Relaxed point defects in Mn5Co3 (Im-3m)

Each is one defect in a periodic cell, named by the atoms that it adds and removes. Nearby atoms may have rearranged, and its site needn't be the most stable one. Unless it was free, the lattice is the bulk crystal's, which may come from another functional.

One Mn vacancy (Co24Mn39, net moment 111.7 μB), relaxed in r2SCAN:
63
Lattice="5.7978 5.7978 -5.7978 5.7978 5.7978 5.7978 5.7978 -5.7978 5.7978" pbc="T T T"
Mn 4.433 4.433 -4.433
Mn 2.899 2.899 -2.899
Co 5.798 2.911 -2.911
Co 5.798 5.798 -2.842
Mn 4.347 1.455 -1.455
Mn 7.249 1.455 -1.455
Mn 4.343 4.343 -1.451
Mn 7.253 4.343 -1.451
Mn 7.253 7.253 -1.451
Mn 1.365 1.365 -1.365
Co 2.956 0 0
Mn 5.798 0 0
Co 8.64 0 0
Co 2.887 2.887 0
Co 5.798 2.899 0
Co 8.709 2.887 0
Mn 5.798 5.798 0
Co 8.697 5.798 0
Co 8.709 8.709 0
Mn 1.365 -1.365 1.365
Mn 1.365 1.365 1.365
Mn 10.231 1.365 1.365
Mn 4.347 -1.455 1.455
Mn 7.249 -1.455 1.455
Mn 4.347 1.455 1.455
Mn 7.249 1.455 1.455
Mn 4.343 4.343 1.451
Mn 7.253 4.343 1.451
Mn 10.141 4.347 1.455
Mn 10.141 7.249 1.455
Mn 7.253 7.253 1.451
Co 5.798 5.798 2.842
Mn 2.899 -2.899 2.899
Co 5.798 -2.911 2.911
Co 2.887 0 2.887
Co 5.798 0 2.899
Co 8.709 0 2.887
Mn 2.899 2.899 2.899
Co 5.798 2.911 2.911
Mn 8.697 2.899 2.899
Co 11.596 2.887 2.887
Co 8.684 5.798 2.911
Co 11.596 5.798 2.899
Mn 4.343 -1.451 4.343
Mn 7.253 -1.451 4.343
Mn 4.343 1.451 4.343
Mn 7.253 1.451 4.343
Mn 10.141 1.455 4.347
Mn 10.145 4.343 4.343
Mn 13.046 4.343 4.343
Mn 4.433 -4.433 4.433
Mn 4.433 4.433 4.433
Mn 7.163 4.433 4.433
Co 5.798 -2.842 5.798
Mn 5.798 0 5.798
Co 8.697 0 5.798
Co 5.798 2.842 5.798
Co 8.684 2.911 5.798
Co 11.596 2.899 5.798
Mn 10.141 1.455 7.249
Mn 7.253 -1.451 7.253
Mn 7.253 1.451 7.253
Co 8.709 0 8.709

One Co vacancy (Co23Mn40, net moment 110.1 μB), relaxed in r2SCAN:
63
Lattice="5.7978 5.7978 -5.7978 5.7978 5.7978 5.7978 5.7978 -5.7978 5.7978" pbc="T T T"
Mn 2.899 2.899 -2.899
Co 5.798 2.899 -2.899
Co 5.798 5.77 -2.899
Co 8.692 5.806 -2.899
Mn 4.344 1.448 -1.447
Mn 7.251 1.448 -1.447
Mn 7.251 4.349 -1.447
Mn 10.142 4.351 -1.448
Co 2.899 0 0
Co 8.697 0 0
Mn 11.596 0.009 0.009
Co 5.798 2.899 -0.004
Co 8.701 2.899 0.008
Co 8.697 5.798 0
Mn 11.596 5.788 0.009
Co 11.596 8.697 0.004
Mn 4.344 -1.447 1.448
Mn 7.251 -1.447 1.448
Mn 4.354 1.446 1.446
Mn 7.242 1.446 1.446
Mn 4.354 4.351 1.446
Mn 7.242 4.351 1.446
Mn 7.251 7.245 1.448
Mn 10.142 7.246 1.447
Mn 10.177 1.488 1.488
Mn 13.014 1.488 1.488
Mn 10.177 4.31 1.488
Mn 13.014 4.31 1.488
Mn 2.899 -2.899 2.899
Co 5.798 -2.899 2.899
Co 5.798 -0.004 2.899
Co 8.701 0.008 2.899
Mn 2.983 2.899 2.899
Co 5.798 2.899 2.899
Mn 8.612 2.899 2.899
Co 8.701 5.789 2.899
Co 11.596 5.826 2.899
Co 14.49 5.789 2.899
Mn 7.251 -1.447 4.349
Mn 10.177 1.488 4.31
Mn 13.014 1.488 4.31
Mn 10.177 4.31 4.31
Mn 13.014 4.31 4.31
Mn 7.251 7.245 4.349
Mn 15.94 7.245 4.349
Mn 10.142 -1.448 4.351
Mn 4.354 1.446 4.351
Mn 7.242 1.446 4.351
Mn 4.354 4.351 4.351
Mn 7.242 4.351 4.351
Co 5.798 -2.899 5.77
Co 8.692 -2.899 5.806
Co 8.697 0 5.798
Mn 11.596 0.009 5.788
Co 8.701 2.899 5.789
Co 11.596 2.899 5.826
Co 14.49 2.899 5.789
Mn 11.596 5.788 5.788
Mn 7.251 1.448 7.245
Mn 10.142 1.447 7.246
Mn 7.251 4.349 7.245
Mn 15.94 4.349 7.245
Co 11.596 0.004 8.697
